Relaxed structures: P21/m HfS3(001) on Fm-3m HoN(100)

2 cells of HfS3(001) on 3 of HoN(100), with [010] along [011]; the film is strained by +0.8% and −4.6% in the plane and +1.9% along its normal. The learned potential PET-MAD placed the film on the substrate, for up to three pairs of terminations. DFT then relaxed up to 6 Å on each side of the interface, with the rest of the substrate held and the rest of the film rigid, and the same atoms of each slab alone.

The interface (12 Hf, 30 Ho, 30 N and 36 S atoms), relaxed in r2SCAN+rVV10:
108
Lattice="3.4255 0 0 0 10.2764 0 0 0 64" pbc="T T F"
Ho 1.713 1.711 7.575
N 3.421 3.423 7.617
Ho 1.713 5.136 7.575
N 3.421 6.848 7.617
Ho 1.713 8.562 7.575
N 3.421 10.274 7.617
Ho 0.002 0 9.97
N 1.709 1.713 9.951
Ho 0.002 3.425 9.97
N 1.709 5.138 9.951
Ho 0.002 6.851 9.97
N 1.709 8.563 9.951
N 0 0 12.439
Ho 1.713 1.713 12.439
N 0 3.425 12.439
Ho 1.713 5.138 12.439
N 0 6.851 12.439
Ho 1.713 8.564 12.439
Ho 0 0 14.861
N 1.713 1.713 14.861
Ho 0 3.425 14.861
N 1.713 5.138 14.861
Ho 0 6.851 14.861
N 1.713 8.564 14.861
N 0 0 17.283
Ho 1.713 1.713 17.283
N 0 3.425 17.283
Ho 1.713 5.138 17.283
N 0 6.851 17.283
Ho 1.713 8.564 17.283
Ho 0 0 19.705
N 1.713 1.713 19.705
Ho 0 3.425 19.705
N 1.713 5.138 19.705
Ho 0 6.851 19.705
N 1.713 8.564 19.705
N 0 0 22.127
Ho 1.713 1.713 22.127
N 0 3.425 22.127
Ho 1.713 5.138 22.127
N 0 6.851 22.127
Ho 1.713 8.564 22.127
Ho 0 0 24.549
N 1.713 1.713 24.549
Ho 0 3.425 24.549
N 1.713 5.138 24.549
Ho 0 6.851 24.549
N 1.713 8.564 24.549
Ho 1.713 1.709 26.971
N 0 3.421 26.98
Ho 1.713 5.136 26.979
N 0 6.846 26.986
Ho 1.713 8.556 26.977
N 0 10.269 26.973
N 1.713 1.701 29.26
N 1.713 5.128 29.275
N 1.713 8.555 29.27
Ho 0 3.411 29.362
Ho 0 6.84 29.379
Ho 0 10.274 29.354
S 0.001 2.727 32.352
S 3.425 4.824 32.441
S 0.001 7.826 32.365
S 3.425 9.911 32.354
Hf 1.713 3.742 34.008
Hf 1.713 8.869 33.994
S 1.713 1.165 34.847
S 1.713 6.309 34.859
S 0 3.733 35.888
S 0 8.874 35.875
Hf 0 1.166 36.755
Hf 0 6.304 36.755
S 1.718 0.128 38.36
S 1.707 2.211 38.355
S 1.718 5.266 38.36
S 1.707 7.349 38.355
S 3.422 0.824 41.474
S 0.004 3.881 41.468
S 3.422 5.962 41.474
S 0.004 9.019 41.468
Hf 1.713 4.921 43.075
Hf 1.713 10.059 43.075
S 1.713 2.353 43.948
S 1.713 7.491 43.948
S 0 4.923 44.967
S 0 10.061 44.967
Hf 0 2.354 45.841
Hf 0 7.492 45.841
S 1.718 1.316 47.445
S 1.707 3.399 47.44
S 1.718 6.455 47.445
S 1.707 8.537 47.44
S 3.422 2.012 50.56
S 0.004 5.069 50.554
S 3.422 7.15 50.56
S 0.004 10.207 50.554
Hf 1.713 0.971 52.16
Hf 1.713 6.109 52.16
S 1.712 3.54 53.024
S 1.712 8.678 53.024
S 3.424 0.972 54.045
S 3.424 6.11 54.045
Hf 3.424 3.542 54.911
Hf 3.424 8.68 54.911
S 1.716 2.501 56.516
S 1.707 4.583 56.511
S 1.716 7.639 56.516
S 1.707 9.722 56.511

The strained slab of P21/m HfS3(001) alone (12 Hf and 36 S atoms), relaxed in r2SCAN+rVV10:
48
Lattice="3.4255 0 0 0 10.2764 0 0 0 38.4" pbc="T T F"
S 0.003 2.653 7.132
S 0 4.738 7.135
S 0.004 7.792 7.132
S 0.001 9.876 7.134
Hf 1.715 3.694 8.733
Hf 1.715 8.832 8.733
S 1.715 1.125 9.606
S 1.715 6.263 9.606
S 0.002 3.694 10.628
S 0.003 8.832 10.628
Hf 0.002 1.125 11.5
Hf 0.002 6.263 11.5
S 1.721 0.087 13.105
S 1.709 2.17 13.1
S 1.721 5.225 13.105
S 1.709 7.308 13.1
S 3.424 0.783 16.22
S 0.006 3.84 16.213
S 3.424 5.921 16.22
S 0.006 8.978 16.213
Hf 1.715 4.88 17.82
Hf 1.715 10.018 17.82
S 1.715 2.311 18.694
S 1.715 7.45 18.694
S 0.002 4.882 19.712
S 0.002 10.02 19.712
Hf 0.002 2.313 20.586
Hf 0.002 7.451 20.586
S 1.721 1.275 22.191
S 1.709 3.358 22.185
S 1.721 6.413 22.191
S 1.709 8.496 22.185
S 3.424 1.971 25.305
S 0.006 5.028 25.299
S 3.424 7.109 25.305
S 0.006 10.166 25.299
Hf 1.715 0.93 26.905
Hf 1.715 6.068 26.905
S 1.714 3.499 27.769
S 1.714 8.637 27.769
S 0.001 0.931 28.79
S 0.001 6.069 28.79
Hf 0.001 3.501 29.656
Hf 0.001 8.639 29.656
S 1.718 2.459 31.261
S 1.709 4.542 31.256
S 1.718 7.598 31.261
S 1.709 9.68 31.256
